Relaxed point defects in Ca2TiHfO6 (R3)

Each is one defect in a periodic cell, named by the atoms that it adds and removes. Nearby atoms may have rearranged, and its site needn't be the most stable one. Unless it was free, the lattice is the bulk crystal's, which may come from another functional.

One O vacancy (Ca16Hf8O47Ti8), relaxed in r2SCAN:
79
Lattice="5.4141 9.3774 0 0 -18.7549 0 0 6.2516 -10.072" pbc="T T T"
Ca 2.683 -4.668 -9.598
Ca 0.011 0.015 -9.623
Ca 5.394 0.006 -9.614
Ca 2.708 4.697 -9.623
O 1.065 -11.204 -8.678
O 1.057 -7.538 -8.677
O 3.776 -6.512 -8.669
O 0.544 -4.709 -8.667
O 3.758 -2.814 -8.699
O 3.206 -0.033 -8.706
O 1.041 1.868 -8.684
O 3.774 2.838 -8.677
O 0.573 4.687 -8.674
O 3.776 6.58 -8.709
O 3.295 9.377 -8.677
Ti 2.714 -7.811 -7.778
Ti 5.397 -3.117 -7.777
Ti 2.687 1.564 -7.786
Ti 5.351 6.202 -7.718
Hf 0.001 -6.279 -7.267
Hf 2.703 -1.559 -7.265
Hf 2.695 7.816 -7.288
Hf 5.412 12.513 -7.271
O 2.062 -9.248 -6.392
O 1.801 -6.548 -6.394
O 4.74 -4.549 -6.398
O 1.56 -2.953 -6.406
O 4.503 -1.852 -6.396
O 2.033 0.133 -6.405
O 4.271 1.672 -6.41
O 1.804 2.854 -6.402
O 1.566 6.395 -6.403
O 4.462 7.482 -6.367
O 4.28 11.089 -6.396
O 4.817 4.757 -6.298
Ca 2.682 -4.685 -5.459
Ca 5.396 9.349 -5.474
Ca 0.013 -9.389 -5.441
Ca 2.721 4.698 -5.441
Ca 2.716 -7.81 -4.586
Ca 0.012 -3.131 -4.555
Ca 5.409 -3.137 -4.586
Ca 2.702 1.556 -4.596
O 0.573 1.558 -3.652
O 1.084 -14.338 -3.639
O 1.055 -10.662 -3.63
O 3.78 -9.652 -3.639
O 0.581 -7.833 -3.637
O 3.767 -5.955 -3.64
O 1.079 -4.975 -3.631
O 3.274 -3.136 -3.643
O 1.06 -1.266 -3.647
O 3.785 -0.277 -3.642
O 3.758 3.4 -3.624
O 3.293 6.24 -3.625
Ti 0.004 -15.625 -2.743
Ti 2.71 -10.94 -2.731
Ti 0 -6.261 -2.736
Ti 2.71 -1.562 -2.74
Hf 0.009 0.003 -2.252
Hf 2.703 -4.686 -2.235
Hf 5.413 -0.002 -2.234
Hf 2.711 4.691 -2.229
O 1.791 -9.657 -1.35
O 4.784 -7.675 -1.365
O 1.571 -6.111 -1.354
O 4.496 -4.969 -1.353
O 2.043 -2.989 -1.36
O 4.27 -1.421 -1.361
O 1.801 -0.277 -1.362
O 4.77 1.698 -1.351
O 4.269 7.986 -1.353
O 2.063 -12.366 -1.345
O 1.559 3.29 -1.349
O 4.508 4.408 -1.349
Ca 2.749 -7.821 -0.458
Ca 0.004 -12.505 -0.411
Ca 2.705 1.577 -0.42
Ca 5.399 6.271 -0.41
